Relaxed surfaces of Ba6TiCsRu4O18 (P-3m1)

Miller indices refer to the conventional cell with roughly a = 5.8 Å, c = 16.0 Å. A slab's termination, or an adsorbate's site, needn't be the most stable one. Unless it was free, the lattice is the bulk crystal's, which may come from another functional.

A (0001) slab (12 Ba, 2 Cs, 36 O, 8 Ru and 2 Ti atoms, net moment 2 μB), relaxed in r2SCAN+rVV10:
60
Lattice="5.7408 0 0 0 9.9434 0 0 0 32.7284" pbc="T T F"
Cs 0 0.042 8.417
O 1.486 9.08 10.5
O 4.255 9.08 10.5
O 0 1.712 10.558
O 1.386 4.111 10.601
O 4.355 4.111 10.601
O 2.87 6.679 10.552
Ba 0 6.548 10.767
Ba 2.87 1.733 10.877
Ru 2.87 8.276 11.432
Ru 0 3.318 11.495
Ba 0 9.925 12.747
Ba 2.87 4.989 12.767
O 1.325 2.541 12.949
O 4.416 2.541 12.949
O 0 4.84 12.939
O 1.556 7.533 12.9
O 4.185 7.533 12.9
O 2.87 9.808 12.907
Ru 0 3.311 14.205
Ru 2.87 8.291 14.177
Ba 2.87 1.653 15.076
Ba 0 6.633 15.073
O 1.422 9.119 15.249
O 4.319 9.119 15.249
O 0 1.642 15.267
O 1.446 4.155 15.266
O 4.295 4.155 15.266
O 2.87 6.619 15.252
Ti 2.87 4.973 16.366
Ti 0 9.942 16.363
O 1.424 0.816 17.463
O 4.317 0.816 17.463
O 2.87 3.329 17.461
O 1.448 5.796 17.479
O 4.292 5.796 17.479
O 0 8.297 17.476
Ba 0 3.318 17.653
Ba 2.87 8.283 17.655
Ru 2.87 1.661 18.523
Ru 0 6.624 18.551
O 2.87 0.131 19.789
O 1.545 2.431 19.779
O 4.195 2.431 19.779
O 0 5.107 19.822
O 1.315 7.383 19.828
O 4.426 7.383 19.828
Ba 2.87 4.99 19.981
Ba 0 9.926 19.961
Ru 2.87 1.653 21.233
Ru 0 6.64 21.296
Ba 0 3.239 21.851
Ba 2.87 8.368 21.961
O 1.485 0.861 22.127
O 4.256 0.861 22.127
O 2.87 3.26 22.171
O 1.384 5.835 22.228
O 4.357 5.835 22.228
O 0 8.236 22.176
Cs 2.87 4.93 24.312

A (10-11) slab (18 Ba, 3 Cs, 54 O, 12 Ru and 3 Ti atoms, net moment 3 μB), relaxed in r2SCAN+rVV10 with the first 34 atoms held:
90
Lattice="5.7408 0 0 2.8704 17.0876 0 0 0 30.3118" pbc="T T F"
Ba 5.741 13.441 12.541
O 2.87 13.615 12.609
Ba 5.741 3.382 12.947
O 2.87 3.611 13.078
O 1.549 1.101 13.188
O 4.192 1.101 13.188
Ba 2.87 10.742 13.453
Ru 5.741 16.755 13.549
O 4.357 8.388 13.634
O 7.124 8.388 13.634
O 5.741 10.867 13.628
O 4.294 15.492 14.038
O 7.188 15.492 14.038
Ru 2.87 2.272 14.341
Ti 2.87 14.195 14.503
Ru 5.741 9.029 14.664
O 4.294 12.897 14.967
O 7.188 12.897 14.967
O 2.87 0.435 15.377
O 1.487 2.913 15.371
O 4.254 2.913 15.371
Ru 5.741 11.634 15.456
Ba 5.741 0.559 15.553
O 4.419 10.201 15.818
O 7.062 10.201 15.818
O 5.741 7.691 15.927
Ba 2.87 7.92 16.059
O 2.87 14.774 16.397
Ba 5.741 14.948 16.464
Cs 5.741 4.927 16.881
Ba 2.87 11.994 17.298
O 5.741 12.168 17.365
Ba 2.87 1.935 17.703
O 5.741 2.164 17.835
O 5.741 4.933 8.096
Ba 2.87 4.558 8.189
O 1.299 2.414 8.484
O 4.442 2.414 8.484
Ba 5.741 12.152 8.802
O 4.335 9.867 8.949
O 7.147 9.867 8.949
O 2.87 12.306 8.885
Ru 5.741 1.03 8.953
O 4.324 16.878 9.346
O 7.158 16.878 9.346
Ru 5.741 3.702 9.425
Ru 2.87 10.441 9.806
Ti 5.741 15.711 9.928
O 4.384 14.313 10.187
O 7.098 14.313 10.187
O 1.4 4.373 10.455
O 4.341 4.373 10.455
Ru 2.87 13.112 10.629
O 5.741 1.845 10.655
Ba 2.87 1.993 10.767
O 4.174 11.665 11.001
O 7.308 11.665 11.001
O 2.87 9.161 11.151
Ba 5.741 9.296 11.282
O 5.741 16.216 11.655
Ba 2.87 16.328 11.745
Cs 2.87 6.375 12.035
O 4.204 16.779 17.994
O 7.278 16.779 17.994
Ba 5.741 9.354 18.169
Ru 2.87 15.342 18.293
O 2.87 9.356 18.438
O 1.484 6.932 18.524
O 4.257 6.932 18.524
O 4.313 14.078 18.769
O 7.169 14.078 18.769
Ru 5.741 0.867 19.173
Ti 5.741 12.791 19.302
Ru 2.87 7.602 19.572
O 4.336 11.471 19.7
O 7.145 11.471 19.7
O 1.435 1.518 20.135
O 4.305 1.518 20.135
O 2.87 16.067 20.164
Ba 5.741 16.206 20.159
Ru 2.87 10.183 20.276
Ba 5.741 6.62 20.62
O 1.492 8.757 20.669
O 4.249 8.757 20.669
O 2.87 6.18 20.801
Ba 2.87 13.442 21.003
O 5.741 13.413 21.072
Cs 2.87 3.368 21.558
Ba 5.741 10.642 21.814
O 2.87 10.957 21.99

A (01-11) slab (18 Ba, 3 Cs, 54 O, 12 Ru and 3 Ti atoms, net moment 3.1 μB), relaxed in r2SCAN+rVV10 with the first 35 atoms held:
90
Lattice="5.7408 0 0 -2.8704 17.0876 0 0 0 30.7446" pbc="T T F"
O 2.87 7.503 12.947
Ti 2.87 1.447 12.994
Ba 0 7.239 12.965
O 0 12.478 13.041
Ba 2.87 12.741 13.023
Ba 0 15.082 14.044
O 1.447 0.628 14.102
O 4.294 0.628 14.102
O 2.87 15.283 14.12
O 2.87 2.983 14.245
Ba 0 3.165 14.204
O 1.549 5.479 14.435
O 4.192 5.479 14.435
Ru 2.87 7.094 14.741
O 1.487 8.2 15.239
O 4.254 8.2 15.239
Ru 2.87 16.938 15.211
Cs 0 10.714 15.372
Ru 2.87 4.489 15.533
O -1.487 13.227 15.505
O 1.487 13.227 15.505
Ru 2.87 14.333 16.004
O -1.549 15.949 16.31
O 1.549 15.949 16.31
Ba 2.87 1.175 16.541
O 0 1.357 16.5
O 1.423 3.712 16.643
O 4.318 3.712 16.643
O 2.87 6.144 16.624
Ba 0 6.345 16.701
Ba 2.87 8.686 17.721
O 0 8.949 17.703
Ti 0 2.893 17.751
O 2.87 13.924 17.798
Ba 0 14.188 17.78
O 0 5.976 8.118
Ba 2.87 5.782 8.411
O 0 13.815 9.405
Ba 2.87 13.949 9.389
Ba 2.87 1.568 9.531
O -1.38 16.254 9.489
O 1.38 16.254 9.489
O 0 1.627 9.69
O 1.377 4.027 9.69
O 4.364 4.027 9.69
Ru 0 5.61 9.918
O 1.399 6.753 10.371
O 4.342 6.753 10.371
Ru 0 15.476 10.415
Cs 2.87 9.269 10.544
Ru 0 3.094 10.753
O -1.453 11.825 10.792
O 1.453 11.825 10.792
Ru 0 12.803 11.208
O -1.32 14.407 11.577
O 1.32 14.407 11.577
Ba 2.87 16.856 11.732
O 0 17.019 11.802
O 1.46 2.326 11.922
O 4.281 2.326 11.922
O 0 4.823 11.873
Ba 2.87 4.875 11.966
Ba 2.87 16.516 18.748
Ba 2.87 4.639 18.843
O 1.422 2.062 18.867
O 4.319 2.062 18.867
O 0 16.663 18.856
O 0 4.42 19.065
O 1.343 6.948 19.231
O 4.397 6.948 19.231
Ru 0 8.593 19.522
Ru 2.87 1.206 19.978
O -1.451 9.641 19.958
O 1.451 9.641 19.958
Cs 2.87 12.165 20.152
Ru 0 5.974 20.349
O -1.387 14.707 20.345
O 1.387 14.707 20.345
Ru 0 15.854 20.828
O 1.478 0.304 21.087
O 4.263 0.304 21.087
Ba 0 2.549 21.107
O 2.87 2.745 21.33
Ba 2.87 7.854 21.282
O 0 7.587 21.366
O 1.425 5.142 21.555
O 4.315 5.142 21.555
Ti 2.87 4.313 22.153
Ba 2.87 15.598 22.321
O 0 15.43 22.608

A (10-10) slab (18 Ba, 3 Cs, 54 O, 12 Ru and 3 Ti atoms, net moment 3 μB), relaxed in r2SCAN+rVV10:
90
Lattice="5.7408 0 0 0 16.3484 0 0 0 32.9524" pbc="T T F"
O 0 5.624 8.058
Ba 2.87 5.234 8.268
O 1.324 3.314 9.06
O 4.416 3.314 9.06
Ru 0 4.776 9.67
Ru 0 2.191 9.934
O 2.87 14.951 10.136
Ba 0 15.07 10.101
O 1.397 5.725 10.451
O 4.343 5.725 10.451
O 1.395 0.971 10.672
O 4.346 0.971 10.672
O 0 3.395 11.408
Cs 2.87 8.144 11.352
Ti 2.87 16.244 11.387
Ba 2.87 3.477 11.473
O 0 12.93 11.624
Ba 2.87 12.705 11.694
O 1.438 10.496 12.392
O 4.303 10.496 12.392
O 1.42 15.222 12.427
O 4.321 15.222 12.427
Ba 0 5.538 13.082
O 2.87 5.784 13.121
Ru 0 11.37 13.105
O 2.87 1.117 13.17
Ba 0 1.236 13.209
Ru 0 14.12 13.226
O 1.332 12.845 13.926
O 4.409 12.845 13.926
O 1.548 3.44 14.022
O 4.193 3.44 14.022
O 0 10.506 14.738
Ru 2.87 2.17 14.79
Ru 2.87 4.904 14.752
Ba 2.87 15.058 14.85
Ba 2.87 10.738 14.886
O 0 15.174 14.895
O 1.483 5.835 15.532
O 4.258 5.835 15.532
O 1.423 1.097 15.637
O 4.318 1.097 15.637
O 2.87 3.478 16.31
Ti 0 0 16.476
Ba 0 3.648 16.45
Cs 0 8.174 16.476
Ba 0 12.701 16.502
O 2.87 12.87 16.642
O 1.423 15.251 17.316
O 4.318 15.251 17.316
O 1.483 10.513 17.42
O 4.258 10.513 17.42
O 0 1.175 18.057
Ba 2.87 1.29 18.102
Ba 2.87 5.61 18.066
O 0 5.843 18.215
Ru 2.87 11.444 18.2
Ru 2.87 14.178 18.162
O 1.548 12.909 18.93
O 4.193 12.909 18.93
O 1.332 3.504 19.027
O 4.409 3.504 19.027
Ru 0 2.229 19.727
Ba 0 15.113 19.743
Ru 0 4.978 19.847
O 2.87 10.565 19.832
O 2.87 15.231 19.782
Ba 0 10.811 19.871
O 1.42 1.126 20.525
O 4.321 1.126 20.525
O 1.438 5.853 20.561
O 4.303 5.853 20.561
O 0 3.419 21.328
Ba 2.87 3.644 21.258
Ba 2.87 12.872 21.479
O 0 12.954 21.545
Ti 2.87 0.105 21.566
Cs 2.87 8.205 21.6
O 1.395 15.378 22.281
O 4.346 15.378 22.281
O 1.397 10.623 22.501
O 4.343 10.623 22.501
O 2.87 1.397 22.816
Ba 0 1.279 22.852
Ru 0 14.158 23.019
Ru 0 11.572 23.282
O 1.324 13.035 23.892
O 4.416 13.035 23.892
Ba 2.87 11.115 24.684
O 0 10.724 24.894

A (11-20) slab (24 Ba, 4 Cs, 72 O, 16 Ru and 4 Ti atoms, net moment 4 μB), relaxed in r2SCAN+rVV10:
120
Lattice="9.9434 0 0 0 16.3484 0 0 0 27.8378" pbc="T T F"
O 7.507 3.491 8.421
O 5.812 5.946 8.357
O 4.131 10.402 8.357
O 2.437 12.858 8.421
O 0.85 1.261 8.498
O 9.093 15.087 8.498
Ti 0 0 9.414
Cs 0 8.174 9.35
O 5.105 3.384 9.532
Ru 6.714 4.957 9.533
Ru 3.229 11.392 9.533
O 4.838 12.964 9.532
Ba 9.85 3.476 9.629
Ba 0.094 12.872 9.629
O 8.208 1.09 9.704
Ba 3.184 1.273 9.73
Ru 6.709 2.303 9.7
Ru 3.234 14.045 9.7
Ba 6.759 15.076 9.73
O 1.736 15.258 9.704
Ba 3.611 5.64 9.789
O 8.282 5.85 9.78
O 1.662 10.498 9.78
Ba 6.332 10.708 9.789
O 1.038 5.808 10.812
O 8.906 10.54 10.812
O 5.755 1.09 11.027
O 7.435 3.419 11.044
O 5.847 5.732 11.047
O 4.096 10.616 11.047
O 2.508 12.929 11.044
O 4.188 15.258 11.027
O 2.431 3.429 11.068
O 7.512 12.919 11.068
O 0.818 1.104 11.194
O 9.125 15.244 11.194
Ru 1.656 4.928 12.335
Ru 8.287 11.42 12.335
Ti 4.972 0 12.437
O 0.119 3.514 12.413
O 3.292 5.812 12.397
O 6.652 10.536 12.397
O 9.825 12.835 12.413
O 3.322 1.114 12.49
Ba 8.307 1.243 12.532
Ru 1.642 2.202 12.495
Ba 4.986 3.587 12.545
Ba 8.226 5.589 12.544
Ba 1.717 10.76 12.544
Ba 4.957 12.761 12.545
Ru 8.301 14.147 12.495
Ba 1.637 15.105 12.532
O 6.622 15.235 12.49
Cs 4.972 8.174 12.56
O 0.83 5.921 13.653
O 9.113 10.427 13.653
O 2.4 3.544 13.758
O 7.543 12.804 13.758
O 5.787 1.161 13.854
O 4.156 15.187 13.854
O 0.815 1.161 13.984
O 9.128 15.187 13.984
O 7.372 3.544 14.08
O 2.571 12.804 14.08
O 5.802 5.921 14.185
O 4.141 10.427 14.185
O 8.294 1.114 15.348
Ba 3.335 1.243 15.306
Ru 6.614 2.202 15.342
Ba 0.014 3.587 15.293
Ba 3.255 5.589 15.294
Cs 0 8.174 15.277
Ba 6.689 10.76 15.294
Ba 9.929 12.761 15.293
Ru 3.33 14.147 15.342
Ba 6.608 15.105 15.306
O 1.65 15.235 15.348
Ti 0 0 15.401
O 5.091 3.514 15.425
O 8.264 5.812 15.441
O 1.68 10.536 15.441
O 4.853 12.835 15.425
Ru 6.628 4.928 15.503
Ru 3.315 11.42 15.503
O 5.79 1.104 16.643
O 4.154 15.244 16.643
O 0.784 1.09 16.811
O 2.464 3.419 16.794
O 7.403 3.429 16.77
O 0.875 5.732 16.791
O 9.068 10.616 16.791
O 2.541 12.919 16.77
O 7.48 12.929 16.794
O 9.16 15.258 16.811
O 6.009 5.808 17.026
O 3.934 10.54 17.026
Ba 8.583 5.64 18.048
Ba 1.36 10.708 18.048
O 3.236 1.09 18.134
Ba 8.156 1.273 18.108
Ru 1.737 2.303 18.138
O 3.31 5.85 18.057
O 6.633 10.498 18.057
Ru 8.206 14.045 18.138
Ba 1.787 15.076 18.108
O 6.708 15.258 18.134
Ba 4.878 3.476 18.209
Ba 5.065 12.872 18.209
O 0.134 3.384 18.306
Ru 1.742 4.957 18.304
Ru 8.201 11.392 18.304
O 9.81 12.964 18.306
Ti 4.972 0 18.424
Cs 4.972 8.174 18.488
O 5.822 1.261 19.34
O 4.122 15.087 19.34
O 2.535 3.491 19.417
O 7.408 12.858 19.417
O 0.841 5.946 19.481
O 9.103 10.402 19.481

A (02-21) slab (30 Ba, 5 Cs, 90 O, 20 Ru and 5 Ti atoms, net moment 5.5 μB), relaxed in r2SCAN+rVV10 with the first 87 atoms held:
150
Lattice="5.7408 0 0 -2.8704 33.0726 0 0 0 31.9753" pbc="T T F"
O 1.321 13.874 12.753
O 4.419 13.874 12.753
Ru 2.87 19.555 12.794
Ba 0 30.252 12.844
O 2.87 30.44 12.948
O -1.487 23.27 13.037
O 1.487 23.27 13.037
Ba 0 6.484 13.105
O 2.87 6.747 13.125
Ba 2.87 16.131 13.315
O 0 16.317 13.3
O -1.423 32.85 13.28
O 1.423 32.85 13.28
Cs 0 25.739 13.53
Ba 0 2.274 13.745
O 2.87 2.088 13.76
O -1.423 18.627 13.78
O 1.423 18.627 13.78
O 0 11.657 13.935
Ba 2.87 11.921 13.955
O -1.487 28.207 14.023
O 1.487 28.207 14.023
O 2.87 21.037 14.112
Ba 0 21.225 14.216
O 1.549 4.53 14.307
O 4.192 4.53 14.307
Ru 2.87 31.922 14.266
Ru 2.87 29.23 14.675
Ru 2.87 6.085 14.842
Ti 0 17.657 14.759
O -1.549 30.784 15.211
O 1.549 30.784 15.211
Ru 2.87 3.393 15.252
Ba 0 14.09 15.301
O 2.87 14.278 15.406
O 1.487 7.108 15.495
O 4.254 7.108 15.495
Ba 2.87 23.394 15.563
O 0 23.657 15.583
O -1.423 16.688 15.737
O 1.423 16.688 15.737
O 0 0.154 15.758
Ba 0 33.041 15.772
Cs 0 9.576 15.988
O 1.423 2.465 16.238
O 4.318 2.465 16.238
O 0 18.998 16.217
Ba 2.87 19.184 16.203
O 2.87 28.567 16.392
Ba 0 28.831 16.412
O 1.487 12.044 16.481
O 4.254 12.044 16.481
O 2.87 4.874 16.57
Ba 0 5.062 16.674
Ru 2.87 15.759 16.724
O -1.321 21.44 16.765
O 1.321 21.44 16.765
Ru 2.87 13.067 17.133
Ti 0 1.495 17.216
Ru 0 22.995 17.3
O 1.549 14.622 17.668
O 4.192 14.622 17.668
Ru 0 20.303 17.709
Ba 2.87 31 17.759
O 0 31.188 17.863
Ba 2.87 7.231 18.02
O 0 7.495 18.041
O -1.384 24.018 17.952
O 1.384 24.018 17.952
O 1.423 0.525 18.195
O 4.318 0.525 18.195
Ba 0 16.879 18.23
O 2.87 17.064 18.216
Cs 2.87 26.486 18.445
O 0 2.835 18.675
Ba 2.87 3.021 18.661
O -1.447 19.375 18.695
O 1.447 19.375 18.695
O 2.87 12.405 18.85
Ba 0 12.668 18.87
O -1.384 28.954 18.938
O 1.384 28.954 18.938
O 0 21.784 19.027
Ba 2.87 21.972 19.132
O 1.321 5.278 19.222
O 4.419 5.278 19.222
Ru 0 32.669 19.181
O 0 5.923 8.11
Ba 2.87 5.553 8.357
O 1.326 3.756 9.386
O 4.415 3.756 9.386
Ru 0 5.278 9.812
Ti 2.87 16.863 10.147
Ru 0 2.752 10.395
O 1.398 6.315 10.472
O 4.343 6.315 10.472
O 0 13.543 10.527
Ba 2.87 13.256 10.566
O 1.426 15.975 10.667
O 4.315 15.975 10.667
O 2.87 22.919 10.657
Ba 0 22.673 10.919
Cs 2.87 8.805 11.005
Ba 2.87 32.409 11.046
O 0 32.28 11.058
O 2.87 18.285 11.205
O 1.392 1.637 11.282
O 4.349 1.637 11.282
Ba 0 18.487 11.475
O 1.453 11.309 11.607
O 4.288 11.309 11.607
O 0 4.136 11.707
Ba 2.87 4.225 11.768
Ru 0 14.992 11.768
O -1.503 20.69 11.845
O 1.503 20.69 11.845
Ti 2.87 0.657 12.147
Ru 0 12.278 12.195
Ru 2.87 22.21 12.35
Ru 0 30.014 19.62
Ru 0 6.856 19.8
Ti 2.87 18.496 19.826
O -1.367 31.532 20.101
O 1.367 31.532 20.101
Ba 2.87 14.922 20.206
Ru 0 4.109 20.254
O 0 15.009 20.265
O 1.453 7.783 20.351
O 4.288 7.783 20.351
O 2.87 0.855 20.493
Ba 0 0.852 20.638
O -1.391 17.511 20.692
O 1.391 17.511 20.692
Ba 0 19.818 20.93
O 2.87 19.94 20.919
Cs 2.87 10.289 20.98
O 1.385 3.239 21.06
O 4.356 3.239 21.06
Ba 2.87 29.593 21.057
O 0 29.316 21.32
Ba 2.87 5.524 21.448
O 0 5.639 21.462
O 1.399 12.816 21.494
O 4.342 12.816 21.494
Ru 0 16.393 21.573
Ru 0 13.851 22.156
O -1.324 15.379 22.576
O 1.324 15.379 22.576
Ba 2.87 13.577 23.61
O 0 13.21 23.859

A (01-13) slab (18 Ba, 3 Cs, 54 O, 12 Ru and 3 Ti atoms, net moment 2 μB), relaxed in r2SCAN+rVV10 with the first 32 atoms held:
90
Lattice="5.7408 0 0 -2.8704 22.1299 0 0 0 27.0169" pbc="T T F"
Ru 2.87 2.499 11.481
O 1.549 0.909 11.899
O 4.192 0.909 11.899
O 0 16.854 11.863
Ba 2.87 16.708 11.978
Ti 0 18.779 12.332
Ba 2.87 20.85 12.685
O -1.321 14.519 12.764
O 1.321 14.519 12.764
O 0 20.704 12.8
O -1.384 11.716 13.207
O 1.384 11.716 13.207
Ru 0 12.929 13.182
Ru 2.87 0.488 13.316
O 0 5.448 13.358
Ba 2.87 5.217 13.488
O 2.87 2.452 13.59
Ba 0 2.666 13.572
O -1.423 18.516 13.684
O 1.423 18.516 13.684
Cs 2.87 9.39 14.168
O 1.423 0.263 14.652
O 4.318 0.263 14.652
O 2.87 16.327 14.746
Ba 2.87 13.562 14.848
Ba 0 16.113 14.764
O 0 13.331 14.978
Ru 2.87 18.291 15.02
O 1.384 7.063 15.129
O 4.357 7.063 15.129
Ru 0 5.85 15.154
O 2.87 20.205 15.536
O 2.479 14.521 7.54
O 2.342 8.959 8.089
Ba 0.308 13.015 8.397
O -1.467 19.685 8.366
O 1.468 19.694 8.365
Ti 2.86 15.532 8.897
O 2.867 17.375 9.03
Ba 0.002 17.658 9.056
O 4.221 11.162 9.319
Ru 3.051 9.753 9.408
O 1.673 11.169 9.449
Ru 2.869 19.476 9.477
O 2.869 1.971 9.685
O 4.468 8.618 9.68
O -1.32 15.053 9.791
Ba 0 1.812 9.934
Ba -0.001 21.322 9.937
O 1.478 15.106 10.017
O 2.873 21.299 10.022
Cs 0.01 6.039 10.398
O -1.392 19.051 11.019
O 1.393 19.053 11.017
O 2.535 9.38 11.122
O 0.008 13.002 11.075
Ba 0.089 10.199 11.232
Ba 2.913 12.766 11.169
O 1.472 3.698 11.415
O 4.267 3.703 11.409
Ru 0.008 14.951 11.358
Ba 0.003 20.02 15.403
O 1.335 4.297 15.522
O 4.405 4.294 15.519
Ti 0 0.072 15.856
O -0.001 1.883 16.363
Ba 2.868 2.142 16.376
O -1.49 17.952 16.491
O 1.506 17.954 16.491
O 2.582 11.429 16.752
Ru 2.882 16.408 16.849
Ba 0.033 8.368 17.033
O -1.474 15.189 16.965
O 1.485 15.206 16.954
Ru -0.005 3.805 17.066
Ba 2.862 5.73 17.282
O -0.009 5.826 17.272
O -1.49 21.831 17.519
O 1.498 21.825 17.515
O 2.531 8.491 17.76
Ru 3.189 10.155 17.819
Cs 0.133 12.856 17.832
O 1.418 3.57 18.128
O 4.315 3.565 18.128
Ba 2.876 19.47 18.211
Ru 0.004 21.222 18.313
Ba 0.006 16.836 18.431
O -1.056 10.346 18.706
O 2.879 16.92 18.681
O 0.008 19.656 19.169

A (10-12) slab (18 Ba, 3 Cs, 54 O, 12 Ru and 3 Ti atoms, net moment 3 μB), relaxed in r2SCAN+rVV10:
90
Lattice="5.7408 0 0 0 19.1348 0 0 0 29.445" pbc="T T F"
O 1.426 8.667 8.218
O 4.315 8.667 8.218
O 0 13.624 8.619
Ba 0 10.891 8.699
Ba 2.87 13.742 8.653
O 2.87 11.118 8.809
Ru 2.87 9.009 9.231
O 2.87 7.393 10.163
O 1.551 18.195 10.224
O 4.189 18.195 10.224
Cs 2.87 4.559 10.428
Ba 0 7.567 10.359
Ti 0 14.036 10.364
O 1.474 15.331 10.355
O 4.267 15.331 10.355
Ru 2.87 16.76 10.354
Ba 0 1.06 10.607
O 2.87 1.575 10.648
O 1.541 9.826 10.718
O 4.199 9.826 10.718
O 1.446 12.632 10.707
O 4.295 12.632 10.707
Ru 2.87 11.273 10.792
Ru 2.87 19.083 11.528
Ba 0 16.996 12.343
O 2.87 17.011 12.253
O 1.386 5.904 12.377
O 4.355 5.904 12.377
O 0 14.113 12.555
Ba 2.87 14.196 12.63
O 1.478 0.333 12.699
O 4.263 0.333 12.699
Ba 0 11.187 12.656
Ba 2.87 8.296 12.791
O 2.87 11.272 12.767
O 0 8.343 12.979
Ru 0 6.306 13.537
O 0 4.717 14.477
Ru 0 14.124 14.479
O 1.323 15.612 14.516
O 4.418 15.612 14.516
Ba 2.87 4.889 14.649
O 1.446 12.767 14.621
O 4.295 12.767 14.621
Cs 0 1.817 14.722
Ti 2.87 11.384 14.722
O 1.446 10.001 14.824
O 4.295 10.001 14.824
Ba 2.87 17.879 14.796
O 1.323 7.156 14.929
O 4.418 7.156 14.929
Ru 0 8.644 14.966
O 0 18.051 14.968
Ru 0 16.462 15.908
O 0 14.426 16.466
O 1.478 3.301 16.746
O 4.263 3.301 16.746
O 2.87 11.496 16.678
Ba 2.87 14.472 16.654
Ba 2.87 8.572 16.815
Ba 0 11.581 16.789
O 0 8.655 16.89
Ba 0 5.772 17.102
O 1.386 16.865 17.068
O 4.355 16.865 17.068
O 2.87 5.757 17.192
Ru 2.87 3.685 17.917
O 1.446 10.136 18.738
O 4.295 10.136 18.738
Ru 2.87 11.495 18.653
O 1.541 12.942 18.727
O 4.199 12.942 18.727
O 2.87 2.059 18.797
Ba 0 2.574 18.838
Cs 2.87 18.209 19.017
Ru 2.87 6.008 19.091
O 1.474 7.437 19.09
O 4.267 7.437 19.09
Ti 0 8.732 19.081
Ba 0 15.202 19.086
O 1.551 4.573 19.221
O 4.189 4.573 19.221
O 2.87 15.376 19.282
Ru 2.87 13.76 20.214
O 2.87 11.65 20.636
Ba 0 11.877 20.746
Ba 2.87 9.026 20.792
O 0 9.144 20.826
O 1.426 14.101 21.227
O 4.315 14.101 21.227
